Relaxed structures: Ca5Bi3O12

One point defect at a time was put into Ca5Bi3O12: Ca vacancy (7-fold site); Bi vacancy. The perfect cell has 40 atoms. Its lattice was held, and the atoms relaxed.

Ca5Bi3O12 (P-62m), relaxed in r2SCAN:
{"group": "P-62m", "cell": {"a": 9.693, "c": 3.401}, "sites": [["Bi", "3g", 0, 0.6619, 0.5], ["Ca", "2c", "1/3", "2/3", 0], ["Ca", "3f", 0, 0.2858, 0], ["O", "3f", 0, 0.5239, 0], ["O", "3f", 0, 0.807, 0], ["O", "6k", 0.1989, 0.4489, 0.5]]}

Ca5Bi3O12 (P-62m), relaxed in PBEsol:
{"group": "P-62m", "cell": {"a": 9.655, "c": 3.393}, "sites": [["Bi", "3g", 0, 0.6618, 0.5], ["Ca", "2c", "1/3", "2/3", 0], ["Ca", "3f", 0, 0.2856, 0], ["O", "3f", 0, 0.5225, 0], ["O", "3f", 0, 0.8084, 0], ["O", "6k", 0.1978, 0.4494, 0.5]]}

A neutral Ca vacancy (7-fold site) in Ca5Bi3O12 (P-62m), 40-atom cell, relaxed in r2SCAN:
{"group": "Amm2", "cell": {"a": 6.802, "b": 16.788, "c": 9.693}, "sites": [["Bi", "4c", 0.2477, 0, 0.3372], ["Bi", "8f", 0.2486, 0.1657, 0.831], ["Ca", "2b", 0.5, 0, 0.709], ["Ca", "4d", 0, 0.1452, 0.1434], ["Ca", "4d", 0, 0.1574, 0.516], ["Ca", "4e", 0.5, 0.1432, 0.1429], ["Ca", "4e", 0.5, 0.1718, 0.4948], ["O", "2a", 0, 0, 0.1915], ["O", "2a", 0, 0, 0.4744], ["O", "2b", 0.5, 0, 0.1936], ["O", "2b", 0.5, 0, 0.4722], ["O", "4d", 0, 0.101, 0.911], ["O", "4d", 0, 0.234, 0.7538], ["O", "4e", 0.5, 0.0949, 0.9035], ["O", "4e", 0.5, 0.2418, 0.776], ["O", "8f", 0.2484, 0.1221, 0.3235], ["O", "8f", 0.2524, 0.2216, 0.0214], ["O", "8f", 0.2707, 0.1098, 0.6461]]}

A neutral Ca vacancy (7-fold site) in Ca5Bi3O12 (P-62m), 40-atom cell, relaxed in PBEsol:
{"group": "Amm2", "cell": {"a": 6.787, "b": 16.723, "c": 9.655}, "sites": [["Bi", "4c", 0.2475, 0, 0.6629], ["Bi", "8f", 0.2487, 0.1656, 0.169], ["Ca", "2b", 0.5, 0, 0.2914], ["Ca", "4d", 0, 0.1453, 0.8564], ["Ca", "4d", 0, 0.1575, 0.4836], ["Ca", "4e", 0.5, 0.1432, 0.8569], ["Ca", "4e", 0.5, 0.1718, 0.5052], ["O", "2a", 0, 0, 0.5237], ["O", "2a", 0, 0, 0.8101], ["O", "2b", 0.5, 0, 0.5267], ["O", "2b", 0.5, 0, 0.8077], ["O", "4d", 0, 0.1003, 0.088], ["O", "4d", 0, 0.2339, 0.2482], ["O", "4e", 0.5, 0.0939, 0.0959], ["O", "4e", 0.5, 0.2425, 0.2238], ["O", "8f", 0.2483, 0.1231, 0.6768], ["O", "8f", 0.2526, 0.2219, 0.977], ["O", "8f", 0.2712, 0.1092, 0.3555]]}

A neutral Bi vacancy in Ca5Bi3O12 (P-62m), 40-atom cell, relaxed in r2SCAN (doubtful: the cell, or its vacuum, may be too small for this result):
{"group": "Amm2", "cell": {"a": 6.802, "b": 16.788, "c": 9.693}, "sites": [["Bi", "2b", 0.5, 0, 0.3674], ["Bi", "4d", 0, 0.1722, 0.8327], ["Bi", "4e", 0.5, 0.1674, 0.8362], ["Ca", "4c", 0.2463, 0, 0.7137], ["Ca", "8f", 0.239, 0.1596, 0.4911], ["Ca", "8f", 0.2507, 0.1401, 0.1495], ["O", "4c", 0.2516, 0, 0.4791], ["O", "4c", 0.3871, 0, 0.151], ["O", "4d", 0, 0.1034, 0.6566], ["O", "4d", 0, 0.1346, 0.3135], ["O", "4d", 0, 0.2257, 0.0227], ["O", "4e", 0.5, 0.0989, 0.6608], ["O", "4e", 0.5, 0.1232, 0.3344], ["O", "4e", 0.5, 0.2213, 0.0251], ["O", "8f", 0.2419, 0.0972, 0.9051], ["O", "8f", 0.2558, 0.238, 0.7651]]}
